Relaxed structures: Fd-3m LaRh2(100) on Fm-3m Cu(100)

1 cell of LaRh2(100) on 5 of Cu(100), with [01-1] along [01-3]; the film is strained by +4.6% and +4.6% in the plane and −6.2% along its normal. The learned potential PET-MAD placed the film on the substrate, for up to three pairs of terminations. DFT then relaxed up to 6 Å on each side of the interface, with the rest of the substrate held and the rest of the film rigid, and the same atoms of each slab alone.

The interface (35 Cu, 7 La and 14 Rh atoms), relaxed in r2SCAN+rVV10:
56
Lattice="2.5239 5.0479 0 -5.0479 2.5239 0 0 0 38.4" pbc="T T F"
Cu -2.524 2.523 7.374
Cu 0 2.523 7.374
Cu -2.524 5.047 7.374
Cu 0 5.047 7.374
Cu -2.524 7.57 7.374
Cu -1.263 1.261 9.092
Cu -3.787 3.784 9.092
Cu -1.263 3.784 9.092
Cu 1.261 3.784 9.092
Cu -1.263 6.308 9.092
Cu 0.001 0.001 10.87
Cu -2.523 2.525 10.87
Cu 0.001 2.525 10.87
Cu -2.523 5.049 10.87
Cu 0.001 5.049 10.87
Cu -1.262 1.262 12.624
Cu -3.786 3.786 12.624
Cu -1.262 3.786 12.624
Cu 1.262 3.786 12.624
Cu -1.262 6.31 12.624
Cu 0 0 14.415
Cu -2.522 2.522 14.397
Cu -0.002 2.528 14.4
Cu -2.522 5.043 14.4
Cu -0.002 5.049 14.397
Cu -1.275 1.292 16.185
Cu -3.785 3.786 16.156
Cu -1.262 3.785 16.198
Cu 1.261 3.785 16.156
Cu -1.249 6.278 16.185
Cu 2.524 5.047 17.833
Cu -0.013 2.584 17.937
Cu -2.511 4.985 17.937
Cu -2.586 2.499 17.996
Cu 0.061 5.071 17.996
Rh -4.197 3.732 19.83
Rh 1.672 3.836 19.829
La -1.262 3.782 20.511
Rh -1.245 0.693 21.528
Rh -1.278 6.873 21.528
La -3.785 5.044 22.451
Rh -1.913 2.536 23.3
Rh -0.611 5.028 23.299
La -2.524 7.568 24.175
Rh 0 3.151 25.103
Rh -2.524 4.413 25.103
La 0 6.306 25.997
Rh 0.627 1.255 26.91
Rh -3.151 6.312 26.909
La -1.266 3.782 27.72
Rh 1.265 5.671 28.732
Rh -1.265 6.94 28.731
La 1.258 2.52 29.421
Rh -1.836 2.628 30.377
Rh -0.69 4.938 30.374
La 2.517 5.044 31.147

The strained slab of Fd-3m LaRh2(100) alone (7 La and 14 Rh atoms), relaxed in r2SCAN+rVV10:
21
Lattice="2.5239 5.0479 0 -5.0479 2.5239 0 0 0 25.6" pbc="T T F"
Rh -4.391 3.824 7.19
Rh -3.179 6.248 7.19
La -1.263 3.782 7.562
Rh 1.207 5.697 8.772
Rh -1.205 6.903 8.771
La -3.788 5.038 9.62
Rh -1.858 2.585 10.469
Rh -0.666 4.969 10.471
La -2.524 7.561 11.39
Rh 0 3.145 12.341
Rh -2.524 4.407 12.341
La 0 6.3 13.235
Rh -4.421 3.772 14.148
Rh -3.151 6.306 14.147
La -1.267 3.776 14.959
Rh 1.265 5.664 15.97
Rh -1.265 6.934 15.97
La -3.79 5.037 16.66
Rh -1.836 2.622 17.616
Rh -0.69 4.931 17.612
La 2.517 5.037 18.386

The interface (35 Cu, 7 La and 14 Rh atoms), relaxed in r2SCAN+rVV10:
56
Lattice="2.5239 5.0479 0 -5.0479 2.5239 0 0 0 38.4" pbc="T T F"
Cu -2.524 2.523 7.376
Cu 0 2.523 7.376
Cu -2.524 5.047 7.376
Cu 0 5.047 7.376
Cu -2.524 7.57 7.376
Cu -1.263 1.261 9.094
Cu -3.787 3.784 9.094
Cu -1.263 3.784 9.094
Cu 1.261 3.784 9.094
Cu -1.263 6.308 9.094
Cu 0.001 0.001 10.872
Cu -2.523 2.525 10.872
Cu 0.001 2.525 10.872
Cu -2.523 5.049 10.872
Cu 0.001 5.049 10.872
Cu -1.262 1.262 12.626
Cu -3.786 3.786 12.626
Cu -1.262 3.786 12.626
Cu 1.262 3.786 12.626
Cu -1.262 6.31 12.626
Cu -2.524 2.525 14.402
Cu 0.006 2.52 14.401
Cu -2.514 5.046 14.422
Cu -0.003 5.053 14.395
Cu -2.527 7.557 14.403
Cu -3.802 3.765 16.144
Cu -1.279 1.275 16.171
Cu -1.22 3.762 16.181
Cu 1.243 3.8 16.183
Cu -1.231 6.303 16.218
Cu -2.534 4.981 17.761
Cu -0.015 0.083 17.868
Cu -2.464 2.448 18.033
Cu -0.076 2.59 18.058
Cu 0.091 5.001 18.104
Rh -3.728 3.881 19.68
La -1.809 6.138 20.171
Rh -1.227 1.044 20.259
Rh 0.254 3.62 20.566
La -2.378 3.351 21.743
Rh -0.229 5.507 22.494
Rh -2.871 6.833 22.553
La 0.024 2.221 23.381
Rh -3.349 2.352 24.324
Rh -2.087 4.876 24.324
La 1.068 4.876 25.218
Rh -1.456 2.983 26.112
Rh -3.98 4.245 26.112
La -1.506 6.056 26.999
Rh 0.433 3.639 27.905
Rh -0.756 1.233 28.03
La -2.847 3.497 28.805
Rh -0.205 5.564 29.565
Rh -2.699 6.722 29.607
La -0.113 2.803 30.84
Rh -2.028 4.563 31.12

The strained slab of Fd-3m LaRh2(100) alone (7 La and 14 Rh atoms), relaxed in r2SCAN+rVV10:
21
Lattice="2.5239 5.0479 0 -5.0479 2.5239 0 0 0 25.6" pbc="T T F"
Rh -3.803 3.831 6.881
La -1.731 6.413 7.185
Rh -0.83 1.089 8.428
Rh 0.493 3.506 8.367
La -2.492 3.537 9.213
Rh -0.296 5.522 10.001
Rh -2.719 6.743 10.118
La -0.085 2.267 10.988
Rh -3.326 2.311 11.908
Rh -2.064 4.835 11.908
La 1.091 4.835 12.803
Rh -1.433 2.942 13.697
Rh -3.957 4.204 13.697
La -1.483 6.014 14.583
Rh 0.457 3.598 15.489
Rh -0.733 1.191 15.615
La -2.824 3.456 16.389
Rh -0.181 5.522 17.15
Rh -2.675 6.68 17.191
La -0.09 2.761 18.424
Rh -2.005 4.521 18.704

The interface (35 Cu, 7 La and 14 Rh atoms), relaxed in r2SCAN+rVV10:
56
Lattice="2.5239 5.0479 0 -5.0479 2.5239 0 0 0 38.4" pbc="T T F"
Cu -2.524 2.523 7.479
Cu 0 2.523 7.479
Cu -2.524 5.047 7.479
Cu 0 5.047 7.479
Cu -2.524 7.57 7.479
Cu -1.263 1.261 9.197
Cu -3.787 3.784 9.197
Cu -1.263 3.784 9.197
Cu 1.261 3.784 9.197
Cu -1.263 6.308 9.197
Cu 0.001 0.001 10.975
Cu -2.523 2.525 10.975
Cu 0.001 2.525 10.975
Cu -2.523 5.049 10.975
Cu 0.001 5.049 10.975
Cu -1.262 1.262 12.729
Cu -3.786 3.786 12.729
Cu -1.262 3.786 12.729
Cu 1.262 3.786 12.729
Cu -1.262 6.31 12.729
Cu -2.522 2.519 14.499
Cu 0.014 2.526 14.524
Cu -0.014 5.028 14.505
Cu 2.519 5.049 14.503
Cu -2.529 5.058 14.509
Cu -1.294 1.23 16.219
Cu -3.731 3.753 16.279
Cu -1.274 3.789 16.287
Cu -1.306 6.348 16.276
Cu 1.283 3.796 16.359
Cu -0.064 2.39 17.844
Cu -0.042 5.203 17.959
Cu -2.481 4.989 18.109
Cu -2.487 2.51 18.241
Cu -4.96 2.558 18.213
La 0.606 3.67 20.047
Rh -1.467 6.232 20.234
Rh -2.936 3.762 20.412
La -1.21 1.415 21.36
Rh -0.989 4.43 22.232
Rh -3.361 5.726 22.355
La -3.63 2.64 23.199
Rh 0.878 5.14 24.049
Rh -0.361 2.581 24.051
La -2.233 5.105 24.961
Rh 0.291 0.688 25.855
Rh -2.233 1.95 25.855
La 0.288 3.839 26.807
Rh -2.888 3.795 27.692
Rh -1.578 6.42 27.694
La -0.977 1.317 28.542
Rh -1.06 4.523 29.465
Rh -3.401 5.689 29.466
La -3.495 2.596 30.612
Rh -0.38 2.506 30.987
Rh 0.959 5.174 30.992

The strained slab of Fd-3m LaRh2(100) alone (7 La and 14 Rh atoms), relaxed in r2SCAN+rVV10:
21
Lattice="2.5239 5.0479 0 -5.0479 2.5239 0 0 0 25.6" pbc="T T F"
La 1.23 3.336 6.965
Rh -2.95 3.73 7.998
Rh -1.593 6.444 7.999
La -1.062 1.327 8.951
Rh -0.952 4.427 9.702
Rh -3.448 5.675 9.828
La -3.559 2.575 10.767
Rh -0.367 2.545 11.525
Rh 0.905 5.088 11.525
La -2.236 5.069 12.469
Rh 0.288 0.652 13.363
Rh -2.236 1.914 13.363
La 0.285 3.803 14.314
Rh -2.891 3.759 15.2
Rh -1.581 6.384 15.201
La -0.981 1.281 16.05
Rh -1.063 4.487 16.972
Rh -3.404 5.653 16.974
La -3.499 2.561 18.12
Rh -0.383 2.47 18.494
Rh 0.955 5.138 18.5
